Relaxed point defects in KSmP2S6 (P21)

Each is one defect in a periodic cell, named by the atoms that it adds and removes. Nearby atoms may have rearranged, and its site needn't be the most stable one. Unless it was free, the lattice is the bulk crystal's, which may come from another functional.

S in place of one K atom (K5P12S37Sm6, charge -3), loosely relaxed in r2SCAN:
60
Lattice="6.5476 7.4413 -0.0121 6.07 0 10.0192 7.0251 -7.4413 -10.0434" pbc="T T T"
Sm 11.699 -2.079 -10.016
S 7.573 -5.256 -7.571
S 12.846 -1.58 -7.397
P 11.491 -0.123 -7.128
S 11.053 0.427 -5.311
K 5.669 -3.945 -4.96
K 12.017 -3.623 -4.999
K 7.934 -0.063 -4.858
S 8.931 -2.942 -4.499
S 14.421 1.289 -4.15
P 8.625 3.679 -3.005
S 7.26 2.212 -2.814
P 8.624 -3.388 -2.609
S 6.023 -1.471 -2.476
S 12.678 -1.476 -2.525
S 13.844 2.302 -2.543
S 9.789 -0.371 -1.912
S 10.245 3.177 -1.872
P 14.39 -2.114 -1.755
P 7.723 5.296 -1.768
S 2.617 -0.702 -1.727
S 15.864 -0.705 -1.662
S 10.265 -4.156 -1.615
P 7.691 -1.843 -1.267
Sm 8.52 1.365 -0.306
S 5.613 0.712 -0.217
S 12.185 -6.705 -0.144
Sm 11.272 -1.967 -0.105
S 12.414 0.656 -0.054
Sm 4.614 -2.104 -0.047
Sm 1.867 1.673 -0.047
S 7.427 4.39 0.03
S 7.017 -3.467 0.111
S 14.036 -2.99 0.075
Sm 15.067 1.674 0.051
S 10.385 2.854 1.534
P 5.342 1.553 1.625
S 3.876 2.999 1.629
P 11.899 -5.87 1.717
S 10.449 -4.437 1.74
S 9.365 -0.707 1.665
S 2.81 -0.578 1.666
S 15.957 -0.629 1.695
P 11.906 1.487 1.73
S 7.071 2.141 2.407
S 5.736 -1.589 2.598
S 12.306 -1.641 2.717
S 13.526 2.088 2.724
P 4.427 -0.075 2.838
P 10.955 -0.176 2.869
S 10.581 0.503 4.686
S 4.136 0.58 4.653
K 11.574 3.682 4.877
K 7.445 0.007 4.978
S 8.488 4.293 5.242
S 15.02 4.351 5.192
P 8.201 3.663 7.071
S 6.823 2.207 7.312
S 12.067 5.915 7.448
S 9.8 3.096 8.24

S in place of one K atom (K5P12S37Sm6, charge +2, atomic moments summing to 0.6 μB), loosely relaxed in r2SCAN:
60
Lattice="6.5476 7.4413 -0.0121 6.07 0 10.0192 7.0251 -7.4413 -10.0434" pbc="T T T"
S 7.594 -5.208 -7.619
S 12.878 -1.526 -7.455
P 11.538 -0.057 -7.205
S 11.259 0.493 -5.334
K 5.591 -3.792 -5.071
S 15.39 -0.781 -5.117
K 11.989 -3.42 -5.035
K 8.069 0.018 -5.013
S 8.863 -3.167 -4.727
P 8.615 -3.749 -2.855
P 8.634 3.565 -2.882
S 13.828 2.203 -2.66
S 7.267 2.118 -2.635
S 6.031 -1.467 -2.498
S 12.609 -1.373 -2.516
S 10.261 -4.249 -1.74
P 7.746 -2.079 -1.677
P 14.317 -1.965 -1.709
S 2.677 -0.736 -1.718
S 10.235 3.075 -1.702
P 7.747 5.285 -1.744
S 9.229 -0.672 -1.645
S 15.818 -0.6 -1.634
S 12.233 -6.666 -0.208
S 12.229 0.769 -0.117
Sm 1.877 1.686 -0.118
Sm 4.652 -2.104 -0.022
Sm 11.214 -2.021 0.028
Sm 17.764 -2.009 -0.016
S 5.55 0.754 -0.045
Sm 8.37 1.648 0.031
Sm 14.978 1.734 -0.003
S 14.007 -2.957 0.052
S 7.379 4.439 0.088
S 7.418 -2.929 0.157
P 11.928 -5.806 1.635
S 2.708 -0.684 1.621
S 10.446 -4.397 1.659
S 15.951 -0.531 1.701
P 11.866 1.618 1.708
S 3.754 3.026 1.695
S 10.363 3.01 1.678
S 9.379 -0.583 1.783
P 5.199 1.602 1.783
S 13.57 2.267 2.523
S 6.9 2.175 2.64
S 5.689 -1.587 2.734
S 12.376 -1.528 2.654
P 4.259 -0.217 2.795
P 11.024 -0.069 2.907
S 3.618 0.144 4.844
S 10.756 0.552 4.759
K 7.706 -0.178 4.967
K 11.721 3.615 4.992
S 8.528 4.592 5.12
S 15.034 4.138 5.281
S 6.931 2.323 7.048
P 8.207 3.841 7.138
S 12.128 5.948 7.44
S 9.834 3.233 8.179

S in place of one Sm atom (K6P12S37Sm5, charge +1), loosely relaxed in r2SCAN:
60
Lattice="6.5476 7.4413 -0.0121 6.07 0 10.0192 7.0251 -7.4413 -10.0434" pbc="T T T"
Sm 11.697 -2.012 -9.915
S 7.579 -5.266 -7.508
S 12.957 -1.55 -7.356
P 11.559 -0.124 -7.079
K 5.434 -3.652 -5.271
S 11.364 0.529 -5.216
K 12.044 -3.695 -5.061
K 14.703 -0.051 -5.083
K 8.189 -0.006 -5.087
S 8.74 -3.392 -4.745
P 8.629 3.679 -2.951
P 8.726 -3.813 -2.835
S 7.318 2.17 -2.748
S 6.048 -1.551 -2.596
S 13.767 2.099 -2.639
S 12.55 -1.535 -2.456
S 10.312 -4.445 -1.843
S 10.239 3.163 -1.766
P 14.274 -2.17 -1.666
P 7.717 -2.144 -1.693
S 9.237 -0.792 -1.726
S 2.663 -0.694 -1.69
P 7.735 5.323 -1.726
S 15.693 -0.707 -1.607
S 14.15 1.547 -0.702
S 5.645 0.76 -0.171
S 12.312 0.889 -0.159
S 12.251 -6.728 -0.105
Sm 8.361 1.704 -0.092
Sm 11.176 -2.285 0.025
Sm 4.649 -2.01 -0.016
Sm 1.881 1.643 0.022
S 7.403 -2.973 0.131
S 7.438 4.462 0.106
S 13.974 -3.035 0.157
S 9.54 -0.488 1.537
S 10.414 3.06 1.586
P 11.888 -5.864 1.722
S 10.447 -4.458 1.687
P 5.359 1.589 1.682
S 3.891 3.004 1.708
S 2.868 -0.597 1.759
S 15.978 -0.689 1.923
P 11.976 1.794 1.852
S 12.448 -1.445 2.525
S 7.093 2.197 2.468
S 5.849 -1.561 2.626
S 13.593 2.421 2.691
P 11.079 -0.017 2.819
P 4.51 -0.082 2.877
S 4.251 0.533 4.731
S 10.713 0.521 4.666
K 7.564 0.033 5.044
K 11.567 3.766 5.04
S 14.991 4.354 5.248
S 8.444 4.287 5.311
P 8.176 3.639 7.146
S 6.806 2.193 7.381
S 12.087 5.96 7.506
S 9.779 3.147 8.312

S in place of one Sm atom (K6P12S37Sm5, charge +3), loosely relaxed in r2SCAN:
60
Lattice="6.5476 7.4413 -0.0121 6.07 0 10.0192 7.0251 -7.4413 -10.0434" pbc="T T T"
Sm 11.691 -2.116 -9.982
S 7.618 -5.219 -7.445
S 12.961 -1.67 -7.287
P 11.349 -0.688 -6.793
K 5.408 -3.448 -5.225
S 11.267 0.363 -5.177
K 14.728 -0.13 -4.971
K 8.008 0.084 -5.016
K 12.043 -3.899 -4.904
S 8.76 -3.343 -4.759
P 8.741 -3.77 -2.854
P 8.576 3.667 -2.941
S 7.217 2.213 -2.688
S 6.014 -1.533 -2.557
S 13.782 2.153 -2.643
S 12.621 -1.503 -2.469
S 10.321 -4.383 -1.84
S 10.197 3.144 -1.773
P 14.343 -2.175 -1.674
P 7.709 -2.119 -1.715
S 2.719 -0.721 -1.742
S 9.204 -0.749 -1.742
P 7.744 5.346 -1.722
S 15.744 -0.719 -1.545
S 14.071 1.799 -0.647
S 5.547 0.796 -0.156
S 12.241 1.04 -0.227
S 12.348 -6.667 -0.1
Sm 11.221 -2.18 -0.074
Sm 2.121 1.603 -0.071
Sm 8.304 1.733 -0.078
Sm 4.594 -2.041 -0.001
S 13.992 -3.111 0.118
S 7.413 -3.012 0.121
S 7.457 4.525 0.133
P 12.134 -5.456 1.442
S 9.551 -0.467 1.474
S 10.377 3.084 1.642
S 10.472 -4.485 1.711
P 5.337 1.593 1.717
S 3.876 3.03 1.747
S 2.84 -0.609 1.791
P 11.947 1.819 1.823
S 15.941 -0.814 1.962
S 12.487 -1.417 2.402
S 7.074 2.198 2.486
S 5.886 -1.559 2.559
S 13.617 2.409 2.599
P 11.095 -0.019 2.76
P 4.516 -0.113 2.879
S 10.754 0.463 4.626
S 4.272 0.393 4.765
K 7.612 0.009 4.998
K 11.552 3.832 5.007
S 14.928 4.292 5.239
S 8.403 4.224 5.265
P 8.175 3.632 7.118
S 6.876 2.125 7.404
S 12.085 6.022 7.567
S 9.845 3.183 8.241

S in place of one Sm atom (K6P12S37Sm5, charge -1), loosely relaxed in r2SCAN:
60
Lattice="6.5476 7.4413 -0.0121 6.07 0 10.0192 7.0251 -7.4413 -10.0434" pbc="T T T"
S 7.513 -5.194 -7.481
S 12.917 -1.618 -7.34
P 11.519 -0.196 -7.122
S 11.259 0.566 -5.32
K 12.161 -3.761 -5.109
K 8.057 0.043 -5.119
K 5.506 -3.652 -4.97
K 14.589 -0.057 -4.937
S 9.068 -3.058 -4.663
P 8.641 3.663 -2.959
P 8.485 -3.74 -2.909
S 13.8 2.201 -2.778
S 7.357 2.144 -2.706
S 6.032 -1.403 -2.586
S 12.624 -1.538 -2.548
S 10.279 -4.245 -1.766
S 10.296 3.207 -1.836
P 14.353 -2.183 -1.743
P 7.688 -2.061 -1.681
S 15.827 -0.831 -1.738
S 2.663 -0.714 -1.686
S 9.242 -0.712 -1.727
P 7.749 5.29 -1.736
S 9.46 -5.402 -0.214
S 12.411 -6.867 -0.126
S 5.69 0.728 -0.132
S 11.765 0.89 -0.137
Sm 8.617 1.623 -0.067
Sm 17.74 -2.122 -0.011
Sm 4.645 -2.035 0.019
Sm 11.267 -1.863 0.008
Sm 1.94 1.665 -0.037
S 13.965 -3.026 0.092
S 7.323 -2.802 0.135
S 7.422 4.418 0.078
S 10.414 -4.563 1.385
P 12.012 -6.038 1.671
S 2.805 -0.543 1.734
P 5.352 1.568 1.689
S 3.878 3.005 1.666
S 9.257 -0.668 1.801
S 15.984 -0.697 1.804
P 11.722 1.655 1.76
S 10.253 3.099 1.755
S 7.057 2.197 2.499
S 12.269 -1.508 2.633
S 13.402 2.23 2.578
S 5.71 -1.572 2.727
P 4.423 -0.054 2.906
P 10.869 -0.059 2.92
S 4.113 0.614 4.733
S 10.595 0.473 4.797
K 7.481 -0.051 5.005
K 11.566 3.621 5.005
S 14.968 4.287 5.208
S 8.43 4.204 5.254
P 8.136 3.578 7.098
S 6.801 2.099 7.337
S 12.097 5.894 7.47
S 9.785 3.063 8.228

S in place of one Sm atom (K6P12S37Sm5, charge -3), loosely relaxed in r2SCAN:
60
Lattice="6.5476 7.4413 -0.0121 6.07 0 10.0192 7.0251 -7.4413 -10.0434" pbc="T T T"
Sm 11.686 -2.065 -9.867
S 7.595 -5.342 -7.382
S 12.992 -1.61 -7.206
P 11.578 -0.193 -6.977
K 5.463 -3.71 -5.208
K 8.126 0.176 -5.196
S 11.333 0.492 -5.134
S 8.674 -2.901 -4.957
K 11.932 -3.706 -4.934
K 14.709 0.006 -4.709
P 8.39 -3.614 -3.131
S 13.724 2.322 -2.879
P 8.623 3.688 -2.944
S 7.361 2.145 -2.717
S 10.596 -5.838 -2.59
S 5.979 -1.302 -2.594
S 12.665 -1.502 -2.339
S 10.309 -3.899 -2.191
P 7.645 -2.053 -1.771
S 10.288 3.227 -1.849
S 2.625 -0.712 -1.656
S 9.235 -0.738 -1.693
P 7.714 5.292 -1.699
P 14.363 -2.18 -1.52
S 15.772 -0.778 -1.424
S 5.748 0.725 -0.142
S 11.644 0.847 -0.118
Sm 8.636 1.6 -0.069
S 12.368 -6.873 0.028
S 7.34 -2.951 -0.004
Sm 4.705 -2.03 -0.036
Sm 11.171 -2.077 0.125
Sm 1.863 1.652 0.087
S 7.414 4.385 0.1
S 13.915 -3.103 0.27
S 10.509 -4.53 1.638
S 2.874 -0.614 1.686
P 5.398 1.54 1.693
P 11.651 1.681 1.74
S 3.925 2.966 1.737
S 10.214 3.151 1.728
P 11.931 -5.947 1.804
S 9.216 -0.701 1.848
S 16.02 -0.778 2.02
S 7.103 2.168 2.507
S 13.344 2.264 2.529
S 5.804 -1.637 2.662
S 12.277 -1.386 2.673
P 4.499 -0.131 2.848
P 10.819 -0.015 2.933
S 4.183 0.561 4.67
S 10.51 0.564 4.796
K 11.55 3.66 5.002
K 7.414 -0.001 5.1
S 14.922 4.338 5.226
S 8.462 4.293 5.425
P 8.17 3.633 7.264
S 6.825 2.164 7.429
S 12.057 5.904 7.535
S 9.809 3.098 8.396

S in place of one Sm atom (K6P12S37Sm5, charge -5), loosely relaxed in r2SCAN:
60
Lattice="6.5476 7.4413 -0.0121 6.07 0 10.0192 7.0251 -7.4413 -10.0434" pbc="T T T"
Sm 11.727 -2.075 -9.952
S 7.717 -5.404 -7.512
S 13.009 -1.579 -7.3
P 11.589 -0.153 -7.086
S 11.323 0.551 -5.257
K 5.614 -3.621 -5.245
K 8.032 0.092 -5.009
K 11.963 -3.63 -4.914
S 8.972 -2.795 -4.856
K 14.631 -0.018 -4.885
S 7.332 -5.068 -3.126
P 8.617 -3.555 -3.014
P 8.664 3.685 -2.965
S 5.986 -1.505 -2.822
S 7.34 2.2 -2.717
S 12.733 -1.382 -2.454
S 10.384 -4.011 -2.07
S 10.321 3.163 -1.9
P 14.405 -2.12 -1.662
S 15.928 -0.826 -1.658
S 2.697 -0.717 -1.701
S 9.288 -0.623 -1.71
P 7.787 5.318 -1.738
P 7.603 -2.064 -1.583
Sm 5.171 -2.176 -0.209
S 5.83 0.706 -0.191
S 12.289 -6.774 -0.093
Sm 8.694 1.586 -0.088
Sm 11.04 -2.035 -0.047
S 11.574 0.912 -0.03
Sm 1.897 1.604 -0.02
S 7.416 4.413 0.049
S 7.617 -3.759 0.056
S 14.006 -3.033 0.128
S 14.665 1.767 0.074
S 2.975 -0.679 1.56
P 5.432 1.518 1.627
S 3.935 2.931 1.615
P 11.966 -5.883 1.743
S 10.195 3.212 1.73
S 10.669 -4.389 1.758
S 9.162 -0.742 1.845
S 16.049 -0.771 1.906
P 11.571 1.705 1.859
S 7.086 2.186 2.502
S 5.881 -1.618 2.65
S 12.266 -1.357 2.615
P 4.519 -0.157 2.771
P 10.762 -0.053 2.931
S 13.143 2.251 2.902
S 4.163 0.524 4.604
S 10.439 0.463 4.819
K 7.406 -0.049 5.027
K 11.467 3.685 5.112
S 14.968 4.321 5.202
S 8.387 4.26 5.296
P 8.141 3.625 7.154
S 6.808 2.135 7.353
S 12.122 5.939 7.481
S 9.805 3.065 8.233

S in place of one Sm atom (K6P12S37Sm5, charge +2, atomic moments summing to 0.7 μB), loosely relaxed in r2SCAN:
60
Lattice="6.5476 7.4413 -0.0121 6.07 0 10.0192 7.0251 -7.4413 -10.0434" pbc="T T T"
S 7.629 -5.206 -7.466
S 12.95 -1.688 -7.31
P 11.33 -0.707 -6.837
K 5.4 -3.419 -5.186
S 11.224 0.338 -5.22
K 14.694 -0.147 -4.961
K 7.973 0.065 -5.018
K 11.99 -3.852 -4.846
S 8.692 -3.339 -4.744
P 8.601 3.669 -2.938
P 8.707 -3.714 -2.814
S 7.246 2.21 -2.688
S 13.798 2.168 -2.657
S 6.063 -1.469 -2.552
S 12.7 -1.481 -2.51
S 10.354 -4.278 -1.864
S 9.267 -0.655 -1.79
S 10.229 3.154 -1.789
P 14.394 -2.2 -1.713
P 7.759 -2.035 -1.677
S 15.875 -0.823 -1.654
S 2.751 -0.724 -1.714
P 7.784 5.342 -1.716
S 14.044 1.509 -0.703
S 12.154 0.945 -0.203
S 12.342 -6.671 -0.097
Sm 11.225 -2.086 -0.101
S 5.581 0.789 -0.127
Sm 2.103 1.596 -0.06
Sm 8.347 1.728 -0.079
Sm 4.695 -2.024 0.021
Sm 4.695 5.257 0.017
S 13.994 -3.087 0.092
S 7.465 -2.814 0.149
S 7.471 4.508 0.132
P 12.133 -5.436 1.429
S 9.499 -0.478 1.527
S 10.347 3.102 1.641
S 10.478 -4.456 1.697
P 5.339 1.583 1.743
S 3.873 3.02 1.738
S 2.842 -0.592 1.777
P 11.904 1.814 1.815
S 15.953 -0.857 1.885
S 12.455 -1.413 2.448
S 7.072 2.198 2.506
S 13.559 2.414 2.611
S 5.827 -1.552 2.669
P 11.059 -0.01 2.782
P 4.477 -0.095 2.928
S 10.701 0.459 4.651
S 4.187 0.499 4.78
K 7.556 0.006 5.016
K 11.553 3.763 5.034
S 8.409 4.167 5.245
S 14.927 4.302 5.239
P 8.183 3.576 7.101
S 6.866 2.091 7.403
S 12.125 6.013 7.561
S 9.854 3.101 8.217

S in place of one Sm atom (K6P12S37Sm5, charge -2, atomic moments summing to 0.7 μB), loosely relaxed in r2SCAN:
60
Lattice="6.5476 7.4413 -0.0121 6.07 0 10.0192 7.0251 -7.4413 -10.0434" pbc="T T T"
Sm 11.697 -2.082 -9.861
S 7.579 -5.314 -7.412
S 13.005 -1.571 -7.251
P 11.569 -0.173 -7.005
K 5.435 -3.677 -5.255
K 8.14 0.195 -5.183
S 11.337 0.502 -5.158
K 12.027 -3.661 -5.033
S 8.776 -2.921 -4.923
K 14.662 -0.016 -4.831
P 8.318 -3.632 -3.145
S 13.668 2.296 -2.942
P 8.621 3.68 -2.933
S 7.366 2.134 -2.69
S 10.535 -5.869 -2.599
S 5.991 -1.312 -2.583
S 12.621 -1.534 -2.361
S 10.217 -4.027 -2.076
S 10.288 3.229 -1.835
P 7.642 -2.064 -1.744
S 9.256 -0.786 -1.68
P 7.719 5.286 -1.684
P 14.335 -2.189 -1.551
S 2.627 -0.713 -1.638
S 15.771 -0.804 -1.443
S 5.741 0.722 -0.128
S 11.667 0.86 -0.106
Sm 8.644 1.6 -0.061
S 12.334 -6.85 0.005
S 7.339 -2.984 0.006
Sm 4.692 -2.037 -0.015
Sm 1.862 1.645 0.082
S 7.418 4.383 0.117
Sm 11.232 -2.01 0.197
S 13.942 -3.076 0.261
S 10.492 -4.492 1.616
S 2.87 -0.604 1.72
P 5.403 1.549 1.702
S 3.918 2.964 1.74
S 10.215 3.158 1.738
P 11.908 -5.915 1.783
P 11.666 1.703 1.755
S 9.245 -0.689 1.877
S 16.013 -0.783 2.009
S 7.1 2.177 2.526
S 13.359 2.291 2.534
S 5.807 -1.627 2.677
S 12.319 -1.351 2.694
P 4.507 -0.122 2.853
P 10.845 0.011 2.961
S 4.194 0.549 4.681
S 10.543 0.572 4.826
K 11.556 3.661 5.014
K 7.456 -0.024 5.089
S 14.915 4.322 5.236
S 8.446 4.288 5.407
P 8.157 3.625 7.242
S 6.814 2.149 7.418
S 12.059 5.893 7.55
S 9.787 3.083 8.374

S in place of one Sm atom (K6P12S37Sm5, charge -4, atomic moments summing to 0.6 μB), loosely relaxed in r2SCAN:
60
Lattice="6.5476 7.4413 -0.0121 6.07 0 10.0192 7.0251 -7.4413 -10.0434" pbc="T T T"
Sm 11.714 -2.061 -9.956
S 7.73 -5.442 -7.505
S 12.996 -1.614 -7.307
P 11.596 -0.175 -7.08
K 5.621 -3.663 -5.204
S 11.337 0.51 -5.24
K 8.076 0.069 -5.084
K 11.93 -3.611 -4.906
S 8.869 -2.884 -4.851
K 14.626 -0.005 -4.842
S 7.288 -5.094 -2.966
P 8.597 -3.59 -2.982
P 8.663 3.681 -2.994
S 6.014 -1.416 -2.831
S 7.354 2.184 -2.747
S 12.707 -1.399 -2.426
S 10.381 -4.008 -2.082
S 10.321 3.186 -1.904
P 7.639 -1.971 -1.672
S 2.721 -0.745 -1.698
S 9.263 -0.607 -1.741
P 7.789 5.299 -1.742
P 14.382 -2.131 -1.638
S 15.893 -0.815 -1.625
Sm 5.112 -2.123 -0.208
S 5.814 0.73 -0.214
S 12.294 -6.78 -0.106
Sm 8.68 1.628 -0.088
Sm 11.009 -2.089 -0.007
S 11.576 0.89 -0.05
Sm 1.89 1.605 -0.028
S 14.7 1.88 0.04
S 7.413 4.402 0.047
S 13.971 -3.051 0.147
S 7.751 -3.648 0.241
S 3.021 -0.702 1.518
P 5.432 1.531 1.621
S 3.932 2.933 1.62
P 11.987 -5.923 1.745
S 10.22 3.231 1.715
S 10.682 -4.429 1.784
S 9.157 -0.708 1.829
P 11.571 1.694 1.832
S 16.042 -0.764 1.911
S 7.092 2.2 2.482
S 5.916 -1.625 2.595
S 12.232 -1.373 2.616
P 4.55 -0.168 2.754
P 10.753 -0.043 2.935
S 13.16 2.213 2.864
S 4.173 0.473 4.59
S 10.433 0.496 4.812
K 7.411 -0.052 5.021
K 11.474 3.697 5.074
S 14.977 4.317 5.178
S 8.379 4.273 5.304
P 8.128 3.634 7.156
S 6.813 2.128 7.352
S 12.132 5.933 7.482
S 9.792 3.086 8.248

S in place of one P atom (K6P11S37Sm6, charge +3), loosely relaxed in r2SCAN:
60
Lattice="6.5476 7.4413 -0.0121 6.07 0 10.0192 7.0251 -7.4413 -10.0434" pbc="T T T"
S 7.506 -5.188 -7.548
S 12.794 -1.529 -7.44
P 11.469 -0.049 -7.153
S 11.218 0.551 -5.296
K 5.437 -3.7 -5.136
K 12.116 -3.663 -5.123
K 14.562 -0.092 -5.13
K 8.103 0.2 -4.975
S 8.902 -3.122 -4.762
P 8.795 -4.189 -3.173
P 8.63 3.67 -2.889
S 13.789 2.161 -2.76
S 7.246 2.233 -2.559
S 12.591 -1.489 -2.525
S 6.086 -1.239 -2.375
S 10.271 -4.376 -1.869
P 14.333 -2.138 -1.773
S 15.824 -0.729 -1.81
S 10.288 3.171 -1.766
S 2.748 -0.674 -1.685
S 9.309 -0.616 -1.714
P 7.803 5.366 -1.718
S 7.689 -1.734 -1.378
S 12.153 -6.674 -0.167
S 12.204 0.785 -0.188
Sm 15.117 1.519 -0.111
Sm 1.831 1.679 -0.062
Sm 17.767 -2.048 -0.036
S 5.756 0.565 -0.01
Sm 8.388 1.752 0.002
S 14.06 -2.943 0.091
Sm 11.367 -2.003 0.063
S 7.519 4.548 0.14
Sm 4.48 -2.09 0.185
S 7.173 -3.565 0.699
S 10.388 -4.402 1.576
P 11.76 1.609 1.615
S 3.854 3.004 1.594
P 11.867 -5.831 1.672
S 15.894 -0.569 1.734
P 5.306 1.596 1.739
S 9.451 -0.585 1.762
S 2.774 -0.525 1.818
S 10.306 3.005 1.757
S 13.535 2.56 2.253
S 7.025 2.249 2.516
S 12.472 -1.477 2.653
S 5.714 -1.537 2.767
P 11.067 -0.079 2.93
P 4.397 -0.033 2.976
S 4.127 0.618 4.81
S 10.813 0.561 4.765
K 7.613 0.003 5.028
K 11.499 3.791 5.152
S 8.383 4.233 5.216
S 14.918 4.194 5.247
P 8.135 3.609 7.067
S 6.764 2.172 7.342
S 12.151 5.994 7.515
S 9.762 3.112 8.22

S in place of one P atom (K6P11S37Sm6, charge -1), loosely relaxed in r2SCAN:
60
Lattice="6.5476 7.4413 -0.0121 6.07 0 10.0192 7.0251 -7.4413 -10.0434" pbc="T T T"
Sm 11.754 -2.065 -10.035
S 7.534 -5.196 -7.542
S 12.881 -1.545 -7.395
P 11.525 -0.084 -7.147
S 11.226 0.505 -5.295
K 5.486 -3.775 -5.063
K 12.006 -3.637 -5.047
K 14.63 0.008 -5.044
K 8.08 -0.008 -4.779
S 8.793 -3.097 -4.653
P 8.62 3.685 -2.946
P 8.535 -3.801 -2.842
S 13.856 2.085 -2.676
S 7.245 2.241 -2.711
S 5.825 -1.69 -2.552
S 12.705 -1.423 -2.572
P 14.384 -2.116 -1.758
S 10.245 3.173 -1.815
S 10.181 -4.196 -1.703
S 2.656 -0.655 -1.708
S 15.877 -0.713 -1.689
S 9.713 -0.339 -1.735
P 7.758 5.343 -1.741
S 7.496 -2.19 -1.534
S 12.201 -6.671 -0.155
S 5.681 0.642 -0.175
Sm 8.569 1.491 -0.21
Sm 11.189 -1.886 -0.111
S 12.38 0.725 -0.053
Sm 1.873 1.711 -0.065
Sm 4.493 -2.104 0.045
Sm 15.039 1.616 0.012
S 7.051 -3.37 0.128
S 14.005 -2.962 0.061
S 7.49 4.483 0.087
P 5.377 1.55 1.63
S 10.4 2.905 1.637
S 3.914 3.001 1.584
P 11.881 -5.83 1.687
S 10.415 -4.419 1.676
S 15.973 -0.634 1.739
S 9.392 -0.636 1.776
S 2.779 -0.513 1.759
P 11.93 1.539 1.753
S 7.074 2.179 2.439
S 13.599 2.207 2.625
S 5.707 -1.577 2.676
S 12.377 -1.595 2.672
P 11.029 -0.142 2.919
P 4.438 -0.039 2.878
S 4.176 0.646 4.708
S 10.731 0.488 4.766
K 7.557 0.013 4.953
K 11.595 3.672 4.958
S 8.485 4.305 5.23
S 14.982 4.327 5.234
P 8.197 3.665 7.071
S 6.826 2.211 7.288
S 12.098 5.952 7.478
S 9.809 3.119 8.223

S in place of one P atom (K6P11S37Sm6, charge -3), loosely relaxed in r2SCAN:
60
Lattice="6.5476 7.4413 -0.0121 6.07 0 10.0192 7.0251 -7.4413 -10.0434" pbc="T T T"
Sm 11.649 -2.084 -9.98
S 7.579 -5.335 -7.502
S 12.708 -1.684 -7.291
P 11.438 -0.133 -7.104
S 11.137 0.487 -5.259
S 8.656 -3.056 -5.057
K 14.466 -0.277 -5.022
K 5.568 -3.745 -4.919
K 7.963 -0.056 -4.891
K 11.601 -3.767 -4.54
S 8.628 -4.926 -4.236
P 8.64 3.703 -2.943
S 7.301 2.225 -2.756
S 13.828 2.201 -2.699
S 12.677 -1.492 -2.516
S 6.061 -1.419 -2.504
P 7.921 -2.319 -1.955
S 10.265 3.165 -1.824
P 14.371 -2.137 -1.704
S 2.652 -0.693 -1.669
S 15.854 -0.735 -1.708
P 7.743 5.324 -1.706
S 9.275 -0.618 -1.62
S 10.425 -4.139 -1.475
S 5.717 0.774 -0.156
S 12.327 0.784 -0.153
Sm 15.124 1.918 -0.156
S 12.224 -6.791 -0.069
Sm 4.861 -2.033 -0.105
Sm 8.506 1.613 -0.102
Sm 11.158 -2.089 -0.01
Sm 1.849 1.641 0.018
S 14.064 -2.977 0.133
S 7.454 -2.944 0.061
S 7.394 4.441 0.099
S 10.463 3.036 1.56
S 2.914 -0.638 1.685
S 15.918 -0.552 1.702
P 5.37 1.587 1.688
P 11.951 1.617 1.657
S 3.856 2.961 1.688
P 11.898 -5.913 1.763
S 9.372 -0.535 1.767
S 10.486 -4.462 1.871
S 7.069 2.238 2.498
S 5.895 -1.538 2.614
S 13.611 2.246 2.56
S 12.32 -1.508 2.741
P 4.512 -0.112 2.856
P 11.015 -0.006 2.873
S 4.177 0.462 4.705
S 10.696 0.699 4.696
K 11.659 3.779 4.886
K 7.583 0.083 4.999
S 8.505 4.178 5.293
S 15.007 4.401 5.256
P 8.189 3.613 7.152
S 6.822 2.162 7.389
S 12.09 5.937 7.5
S 9.802 3.075 8.303

S in place of one P atom (K6P11S37Sm6, charge -5), relaxed in r2SCAN:
60
Lattice="6.5476 7.4413 -0.0121 6.07 0 10.0192 7.0251 -7.4413 -10.0434" pbc="T T T"
Sm 11.699 -2.079 -9.996
S 10.795 -4.28 -8.171
S 7.551 -5.196 -7.583
S 12.825 -1.546 -7.334
P 11.496 -0.039 -7.189
S 11.19 0.628 -5.362
S 8.981 -3.437 -5.059
K 14.612 0.096 -5.103
K 12.017 -3.695 -4.887
K 5.516 -3.625 -4.715
K 8.128 -0.429 -4.597
P 8.556 -3.515 -3.042
P 8.635 3.703 -2.966
S 13.989 2.131 -2.839
S 7.35 2.163 -2.816
S 12.821 -1.4 -2.609
S 5.609 -0.878 -2.537
S 10.371 -4.167 -1.975
S 10.107 -0.288 -1.937
S 10.32 3.248 -1.913
P 14.473 -2.122 -1.787
S 15.976 -0.761 -1.765
P 7.683 5.254 -1.678
S 2.565 -0.778 -1.549
S 7.177 -0.907 -1.211
Sm 8.726 1.328 -0.417
Sm 11.203 -2.01 -0.25
Sm 15.098 1.847 -0.291
S 12.344 -6.798 -0.167
Sm 5.038 -2.078 -0.088
S 4.923 0.898 -0.114
S 14.09 -2.98 0.023
Sm 2.068 1.646 0.008
S 7.314 4.278 0.066
S 12.676 0.481 0.163
S 7.236 -3.554 0.43
S 10.476 -4.462 1.514
S 10.546 2.779 1.513
P 11.931 -5.858 1.608
S 9.347 -0.76 1.571
S 15.966 -0.541 1.675
P 5.127 1.627 1.749
P 12.024 1.389 1.869
S 2.681 -0.65 1.951
S 6.965 2.042 2.374
S 5.761 -1.478 2.683
S 12.188 -1.764 2.801
P 10.888 -0.245 2.845
P 4.341 -0.074 2.96
S 13.448 1.887 3.142
S 10.36 0.444 4.623
S 4.152 0.544 4.84
K 11.539 3.602 4.91
K 7.354 -0.019 5.057
S 8.459 4.284 5.201
S 14.944 4.421 5.232
P 8.244 3.655 7.063
S 6.912 2.178 7.333
S 12.057 5.867 7.464
S 9.881 3.135 8.173
